Relaxed structures: R-3c Al2O3(0001) on Fm-3m CdO(100)

3 cells of Al2O3(0001) on 5 of CdO(100), with [1-210] along [001]; the film is strained by −0.9% and −4.7% in the plane and +1.5% along its normal. The learned potential PET-MAD placed the film on the substrate, for up to three pairs of terminations. DFT then relaxed up to 6 Å on each side of the interface, with the rest of the substrate held and the rest of the film rigid, and the same atoms of each slab alone.

The interface (48 Al, 50 Cd and 122 O atoms), relaxed in r2SCAN+rVV10:
220
Lattice="3.3274 3.3274 0 -9.9822 6.6548 0 0 0 53.76" pbc="T T F"
Cd -1.663 1.662 7.201
O -3.328 3.326 7.194
O 0 3.326 7.194
O 3.327 3.326 7.194
Cd -4.99 4.989 7.201
Cd -1.663 4.989 7.201
O -6.655 6.654 7.194
O -3.328 6.654 7.194
Cd -8.318 8.317 7.201
Cd -4.99 8.317 7.201
O -1.668 1.662 9.537
O 1.66 1.662 9.537
Cd -3.33 3.325 9.525
Cd -0.003 3.325 9.525
Cd 3.325 3.325 9.525
O -4.995 4.989 9.537
O -1.668 4.989 9.537
Cd -6.657 6.652 9.525
Cd -3.33 6.652 9.525
O -4.995 8.317 9.537
O 0 0 11.865
Cd -1.664 1.664 11.865
Cd 1.664 1.664 11.865
O -3.327 3.327 11.865
O 0 3.327 11.865
Cd -4.991 4.991 11.865
Cd -1.664 4.991 11.865
O -6.655 6.655 11.865
O -3.327 6.655 11.865
Cd -4.991 8.319 11.865
Cd 0 0 14.218
O -1.664 1.664 14.218
O 1.664 1.664 14.218
Cd -3.327 3.327 14.218
Cd 0 3.327 14.218
O -4.991 4.991 14.218
O -1.664 4.991 14.218
Cd -6.655 6.655 14.218
Cd -3.327 6.655 14.218
O -4.991 8.319 14.218
O 0 0 16.571
Cd -1.664 1.664 16.571
Cd 1.664 1.664 16.571
O -3.327 3.327 16.571
O 0 3.327 16.571
Cd -4.991 4.991 16.571
Cd -1.664 4.991 16.571
O -6.655 6.655 16.571
O -3.327 6.655 16.571
Cd -4.991 8.319 16.571
Cd 0 0 18.924
O -1.664 1.664 18.924
O 1.664 1.664 18.924
Cd -3.327 3.327 18.924
Cd 0 3.327 18.924
O -4.991 4.991 18.924
O -1.664 4.991 18.924
Cd -6.655 6.655 18.924
Cd -3.327 6.655 18.924
O -4.991 8.319 18.924
O 0 0 21.277
Cd -1.664 1.664 21.277
Cd 1.664 1.664 21.277
O -3.327 3.327 21.277
O 0 3.327 21.277
Cd -4.991 4.991 21.277
Cd -1.664 4.991 21.277
O -6.655 6.655 21.277
O -3.327 6.655 21.277
Cd -4.991 8.319 21.277
Cd 0 0 23.63
O -1.664 1.664 23.63
O 1.664 1.664 23.63
Cd -3.327 3.327 23.63
Cd 0 3.327 23.63
O -4.991 4.991 23.63
O -1.664 4.991 23.63
Cd -6.655 6.655 23.63
Cd -3.327 6.655 23.63
O -4.991 8.319 23.63
O -3.266 3.253 25.918
Cd -5.003 4.998 25.892
Cd -1.688 5.004 25.925
O -6.716 6.709 25.941
O -3.332 6.655 25.899
Cd -1.657 1.67 26.008
Cd -8.298 8.311 26.027
Cd -4.98 8.302 25.955
O 0.074 3.265 26.133
O -0.055 0.067 26.151
O -4.983 4.978 28.098
O -1.732 5.028 28.133
O -4.944 8.254 28.174
Cd -3.486 3.447 28.254
Cd -6.502 6.48 28.344
Cd -0.12 3.489 28.418
Cd -3.334 6.636 28.435
Cd -6.504 9.875 28.452
O -1.806 1.848 28.589
O -8.146 8.183 28.587
Al -2.045 2.142 30.336
Al -7.863 7.958 30.335
O -3.652 2.602 30.837
O -1.02 3.427 30.873
O -5.469 4.596 30.945
O -2.834 5.223 30.923
O -7.331 6.378 30.852
O -4.813 7.09 30.913
O -6.623 9.035 30.857
O 0.578 1.466 31.015
O 1.517 3.949 31.029
Al -3.251 6.767 31.573
Al -3.946 4.107 31.712
Al -5.159 8.629 31.724
Al 0.37 2.958 31.914
Al -1.392 4.835 31.973
Al -5.894 6.064 31.969
Al -0.395 0.4 32.144
O -7.045 4.823 32.999
O -1.819 6.423 33.011
O -0.652 1.952 33.149
O -2.69 3.761 33.087
O -0.015 4.386 33.13
O -4.346 5.587 33.059
O -8.828 6.576 33.108
O -6.179 7.522 33.093
O 1.762 2.653 33.155
Al -2.212 2.243 33.975
Al -7.747 7.787 33.978
Al -3.305 6.703 34.098
Al -4.035 4.133 34.377
Al -5.21 8.567 34.4
Al 0.366 3.018 34.454
O 0.85 1.507 35.316
O -3.586 2.616 35.316
O -1.199 3.286 35.306
O 1.459 4.224 35.3
O -5.635 4.396 35.306
O -2.977 5.333 35.3
O -7.414 6.442 35.3
O -4.695 7.053 35.316
O -6.744 8.832 35.306
Al -0.353 0.414 36.179
Al -1.462 4.851 36.179
Al -5.899 5.96 36.179
Al -2.228 2.274 36.626
Al -3.337 6.711 36.626
Al -7.774 7.82 36.626
O -0.714 1.792 37.507
O 1.944 2.729 37.499
O -2.493 3.839 37.499
O -0.104 4.508 37.489
O -6.929 4.948 37.499
O -4.541 5.617 37.489
O -1.823 6.228 37.507
O -8.977 6.726 37.489
O -6.26 7.337 37.507
Al 0.379 2.995 38.371
Al -4.058 4.104 38.371
Al -5.167 8.54 38.371
Al -0.372 0.433 38.817
Al -1.481 4.869 38.817
Al -5.918 5.978 38.817
O 0.72 1.636 39.683
O -3.717 2.745 39.683
O -0.998 3.356 39.699
O 1.389 4.026 39.689
O -5.435 4.465 39.699
O -3.047 5.135 39.689
O -7.484 6.244 39.689
O -4.826 7.181 39.683
O -6.544 8.902 39.699
Al -2.202 2.263 40.562
Al -3.311 6.699 40.562
Al -7.747 7.808 40.562
Al 0.36 3.014 41.009
Al -4.077 4.123 41.009
Al -5.186 8.559 41.009
O -0.844 1.92 41.872
O 1.874 2.531 41.89
O -2.563 3.64 41.89
O 0.095 4.578 41.882
O -6.999 4.749 41.89
O -4.341 5.687 41.882
O -1.953 6.357 41.872
O -8.778 6.796 41.882
O -6.389 7.466 41.872
Al -0.363 0.407 42.757
Al -1.472 4.844 42.757
Al -5.909 5.953 42.757
Al -2.226 2.285 43.189
Al -3.335 6.721 43.189
Al -7.772 7.831 43.189
O 0.659 1.462 44.089
O -3.777 2.571 44.089
O -1.124 3.471 44.07
O 1.564 4.1 44.087
O -5.561 4.58 44.07
O -2.872 5.21 44.087
O -7.309 6.319 44.087
O -4.886 7.008 44.089
O -6.67 9.017 44.07
Al 0.367 3.002 45.097
Al -4.07 4.111 45.097
Al -5.179 8.548 45.097
Al -0.387 0.423 45.339
Al -1.496 4.86 45.339
Al -5.933 5.969 45.339
O -0.626 1.918 46.278
O 1.785 2.738 46.261
O -2.651 3.847 46.261
O -0.058 4.382 46.272
O -7.088 4.957 46.261
O -4.495 5.491 46.272
O -1.735 6.354 46.278
O -8.932 6.6 46.272
O -6.172 7.464 46.278
Al -2.245 2.25 46.524
Al -3.354 6.687 46.524
Al -7.79 7.796 46.524

The strained slab of R-3c Al2O3(0001) alone (48 Al and 72 O atoms), relaxed in r2SCAN+rVV10:
120
Lattice="3.3274 3.3274 0 -9.9822 6.6548 0 0 0 30.24" pbc="T T F"
Al -2.185 2.283 7.208
Al -3.294 6.72 7.208
Al -7.731 7.829 7.208
O 0.632 1.507 7.434
O -3.804 2.616 7.434
O -1.042 3.479 7.439
O 1.545 4.011 7.45
O -5.478 4.588 7.439
O -2.891 5.121 7.45
O -7.328 6.23 7.45
O -4.913 7.053 7.434
O -6.588 9.024 7.439
Al 0.393 3 8.371
Al -4.044 4.109 8.371
Al -5.153 8.546 8.371
Al -0.361 0.421 8.614
Al -1.47 4.858 8.614
Al -5.907 5.967 8.614
O -0.652 1.962 9.623
O 1.768 2.651 9.625
O -2.668 3.76 9.625
O 0.022 4.388 9.641
O -7.104 4.869 9.625
O -4.415 5.497 9.641
O -1.761 6.399 9.623
O -8.851 6.606 9.641
O -6.198 7.508 9.623
Al -2.203 2.248 10.525
Al -3.312 6.684 10.525
Al -7.749 7.793 10.525
Al 0.37 3.018 10.958
Al -4.067 4.127 10.958
Al -5.176 8.564 10.958
O 0.851 1.504 11.843
O -3.585 2.613 11.843
O -1.198 3.283 11.833
O 1.46 4.22 11.827
O -5.634 4.392 11.833
O -2.976 5.329 11.827
O -7.413 6.438 11.827
O -4.694 7.049 11.843
O -6.743 8.828 11.833
Al -0.352 0.41 12.706
Al -1.461 4.847 12.706
Al -5.898 5.956 12.706
Al -2.227 2.271 13.153
Al -3.336 6.707 13.153
Al -7.773 7.816 13.153
O -0.713 1.788 14.033
O 1.945 2.726 14.025
O -2.492 3.835 14.025
O -0.103 4.505 14.016
O -6.928 4.944 14.025
O -4.54 5.614 14.016
O -1.822 6.225 14.033
O -8.976 6.723 14.016
O -6.259 7.334 14.033
Al 0.38 2.991 14.898
Al -4.057 4.1 14.898
Al -5.166 8.537 14.898
Al -0.371 0.429 15.344
Al -1.48 4.866 15.344
Al -5.917 5.975 15.344
O 0.721 1.632 16.209
O -3.716 2.741 16.209
O -0.997 3.352 16.225
O 1.39 4.022 16.215
O -5.434 4.461 16.225
O -3.046 5.131 16.215
O -7.483 6.24 16.215
O -4.825 7.178 16.209
O -6.543 8.898 16.225
Al -2.201 2.259 17.089
Al -3.31 6.696 17.089
Al -7.746 7.805 17.089
Al 0.361 3.01 17.536
Al -4.076 4.119 17.536
Al -5.185 8.556 17.536
O -0.843 1.917 18.398
O 1.875 2.527 18.416
O -2.562 3.637 18.416
O 0.096 4.574 18.408
O -6.998 4.746 18.416
O -4.34 5.684 18.408
O -1.952 6.353 18.398
O -8.777 6.793 18.408
O -6.388 7.462 18.398
Al -0.362 0.403 19.284
Al -1.471 4.84 19.284
Al -5.908 5.949 19.284
Al -2.225 2.281 19.716
Al -3.334 6.718 19.716
Al -7.771 7.827 19.716
O 0.66 1.458 20.615
O -3.776 2.567 20.615
O -1.123 3.467 20.597
O 1.565 4.097 20.613
O -5.56 4.576 20.597
O -2.871 5.206 20.613
O -7.308 6.315 20.613
O -4.885 7.004 20.615
O -6.669 9.013 20.597
Al 0.368 2.999 21.623
Al -4.069 4.108 21.623
Al -5.178 8.544 21.623
Al -0.386 0.42 21.866
Al -1.495 4.856 21.866
Al -5.932 5.965 21.866
O -0.625 1.914 22.804
O 1.786 2.735 22.787
O -2.65 3.844 22.787
O -0.057 4.378 22.798
O -7.087 4.953 22.787
O -4.494 5.487 22.798
O -1.734 6.351 22.804
O -8.931 6.596 22.798
O -6.171 7.46 22.804
Al -2.244 2.247 23.051
Al -3.353 6.683 23.051
Al -7.789 7.792 23.051
